Relaxed structures from a DFT study of the aqueous cleavage of the Si-O bond of Si(OSiH3)F2-OSiH3 (a cluster model of SiO2) by water (helped by H3PO4); 3 further explicit waters

They can include metastable forms and fragments. Learned potentials proposed many of the starting structures.

The reactants' complex (2 F, 17 H, 10 O, 1 P and 3 Si atoms, singlet), relaxed in B3LYP-D4 in a continuum of water:
33
pbc="F F F"
F 2.863 3.321 1.241
Si 1.778 2.241 0.766
F 0.392 3.031 0.904
O 2.102 1.924 -0.76
Si 1.597 1.494 -2.28
O 1.861 1.044 1.812
Si 1.265 -0.326 2.531
O 0.818 -2.264 -1.017
O -2.141 -0.035 -1.712
P -1.615 0.141 -0.244
O -2.282 -0.956 0.669
O -0.127 0.131 -0.143
O -2.32 1.472 0.171
O -1.918 2.293 2.598
O -0.815 -1.741 -3.143
O -1.018 -3.227 0.764
H 2.49 2.214 -3.219
H 0.202 1.923 -2.506
H 1.76 0.041 -2.474
H 1.534 -1.506 1.687
H 2.009 -0.459 3.806
H -0.174 -0.178 2.823
H 0.656 -1.352 -0.669
H -0.345 -1.31 -3.873
H -0.112 -2.02 -2.507
H -1.775 1.533 3.186
H 1.778 -2.394 -1.014
H -1.801 -1.852 0.713
H -1.054 2.736 2.555
H -2.169 1.772 1.131
H -1.618 -0.69 -2.295
H -1.54 -3.944 0.372
H -0.281 -3.06 0.127

The products' complex (2 F, 17 H, 10 O, 1 P and 3 Si atoms, singlet), relaxed in B3LYP-D4 in a continuum of water:
33
pbc="F F F"
F 1.213 -1.949 -2.902
Si 0.258 -0.751 -2.449
F -0.779 -0.576 -3.658
O -0.547 -1.164 -1.136
Si -1.656 -2.138 -0.378
O 1.666 -1.284 1.605
Si 1.873 -2.905 1.332
O 2.577 0.735 0.225
O -0.166 0.136 2.736
P -0.725 1.322 1.887
O -1.882 0.745 1.027
O 0.32 2.071 1.127
O -1.484 2.227 2.947
O -2.512 1.847 -1.182
O 1.184 0.546 -2.298
O 0.05 2.727 -1.463
H -1.283 -2.255 1.044
H -1.615 -3.473 -1.021
H -3.003 -1.552 -0.532
H 1.138 -3.607 2.407
H 1.33 -3.301 0.009
H 3.314 -3.257 1.38
H 0.529 -0.46 2.29
H 2.104 -0.588 1.018
H 2.347 0.605 -0.715
H -1.658 2.243 -1.48
H 1.844 1.302 0.56
H 0.387 3.602 -1.71
H -2.741 1.179 -1.847
H -0.906 2.708 3.565
H 0.778 1.435 -2.04
H -2.133 1.203 0.136
H 0.179 2.629 -0.484

An intermediate (2 F, 17 H, 10 O, 1 P and 3 Si atoms, singlet), relaxed in B3LYP-D4 in a continuum of water:
33
pbc="F F F"
F 2.499 1.678 0.764
Si 0.944 1.065 0.4
F 0.348 2.589 0.561
O 0.954 0.067 1.706
Si 2.015 -0.376 2.888
O 1.446 0.579 -1.107
Si 2.915 0.765 -1.872
O -0.041 -1.417 -2.348
O -3.137 -0.013 -0.268
P -1.92 -0.081 0.696
O -1.668 -1.53 1.163
O -0.72 0.524 -0.026
O -2.319 0.686 1.981
O -2.088 3.218 1.839
O -2.715 -1 -2.564
O -0.045 -2.94 -0.117
H 2.355 0.777 3.755
H 3.255 -0.936 2.298
H 1.342 -1.417 3.698
H 3.253 2.197 -2.027
H 3.99 0.056 -1.143
H 2.74 0.15 -3.208
H 0.424 -0.635 -1.969
H -3.14 -1.867 -2.662
H -1.739 -1.181 -2.562
H -1.259 3.269 1.326
H 0.46 -1.672 -3.137
H 0.838 -2.905 0.284
H -2.76 3.649 1.286
H -2.298 1.715 1.927
H -2.995 -0.427 -1.211
H -0.971 -2.117 0.638
H 0.038 -2.473 -0.989

An intermediate (2 F, 17 H, 10 O, 1 P and 3 Si atoms, singlet), relaxed in B3LYP-D4 in a continuum of water:
33
pbc="F F F"
F -1.851 -1.326 -2.18
Si -0.682 -0.334 -1.627
F -1.044 0.769 -2.865
O 0.902 -0.455 -2.101
Si 1.64 -0.393 -3.592
O -1.055 0.748 -0.427
Si -1.167 2.414 -0.46
O -2.337 -2.722 0.923
O 2.471 -0.274 3.596
P 1.317 -0.153 2.517
O 1.339 -1.252 1.512
O 1.545 1.263 1.909
O 0.013 -0.08 3.376
O 2.556 1.218 -0.439
O -0.356 -1.653 -0.389
O -2.155 -0.189 1.966
H 0.805 -1.095 -4.593
H 1.855 1.013 -4.003
H 2.946 -1.074 -3.447
H -2.38 2.841 -1.193
H 0.042 2.994 -1.084
H -1.267 2.838 0.953
H -0.862 -0.116 2.855
H -3.139 -2.897 0.408
H 2.495 -1.118 4.082
H 2.437 2.074 -0.883
H 1.966 1.273 0.971
H 2.004 0.59 -0.948
H -1.833 0.149 1.098
H 0.324 -1.468 0.34
H -1.147 -2.104 0.053
H -2.521 -1.897 1.427
H -2.861 0.415 2.245

An intermediate (2 F, 17 H, 10 O, 1 P and 3 Si atoms, singlet), relaxed in B3LYP-D4 in a continuum of water:
33
pbc="F F F"
F -0.348 0.957 0.068
Si -1.271 -0.502 0.069
F -2.119 -2 0.032
O -1.784 -0.182 1.605
Si -2.741 -0.956 2.704
O -2.114 0.063 -1.255
Si -3.5 -0.47 -1.997
O 1.74 -0.164 -1.979
O 4.009 2.825 1.367
P 3.096 1.649 0.846
O 3.192 1.43 -0.627
O 3.612 0.478 1.728
O 1.641 2.026 1.309
O 0.188 -1.325 -0.212
O -0.202 1.088 -3.101
O 2.055 -1.525 1.855
H -4.116 -1.142 2.181
H -2.792 -0.094 3.908
H -2.17 -2.274 3.073
H -3.869 0.576 -2.979
H -4.593 -0.633 -1.011
H -3.268 -1.747 -2.712
H 1.207 -0.68 -1.291
H 2.331 0.489 -1.448
H 3.941 3.655 0.863
H 0.068 -2.274 -0.378
H 1.037 0.387 -2.491
H 2.512 -2.368 1.704
H 3 -0.357 1.773
H 0.89 1.583 0.821
H -0.921 0.882 -2.464
H 1.399 -1.448 1.124
H -0.112 2.054 -3.083

An intermediate (2 F, 17 H, 10 O, 1 P and 3 Si atoms, singlet), relaxed in B3LYP-D4 in a continuum of water:
33
pbc="F F F"
F -2.29 0.486 -1.033
Si -1.322 -0.323 0.085
F -0.936 -1.451 -1.046
O -2.563 -0.643 1.114
Si -4.181 -0.335 1.244
O -0.253 -1.284 1.258
Si -0.721 -1.907 2.757
O 1.83 1.195 -2.572
O 2.09 -1.415 0.56
P 2.902 -0.136 0.567
O 2.096 0.988 1.348
O 4.161 -0.408 1.506
O 3.368 0.366 -0.775
O 0.452 -0.811 -3.397
O -0.294 0.955 0.285
O 0.024 2.882 -1.607
H -4.917 -0.953 0.116
H -4.626 -0.937 2.521
H -4.43 1.125 1.264
H -1.736 -2.964 2.584
H -1.207 -0.825 3.636
H 0.526 -2.486 3.306
H 2.453 0.864 -1.798
H 1.29 0.39 -2.906
H 0.79 -1.373 0.966
H 1.018 -1.548 -3.676
H 4.877 0.246 1.428
H -0.055 -1.149 -2.633
H 0.359 3.738 -1.293
H -0.354 1.693 -0.367
H 1.15 1.057 1.01
H 1.175 1.866 -2.208
H -0.678 3.095 -2.244
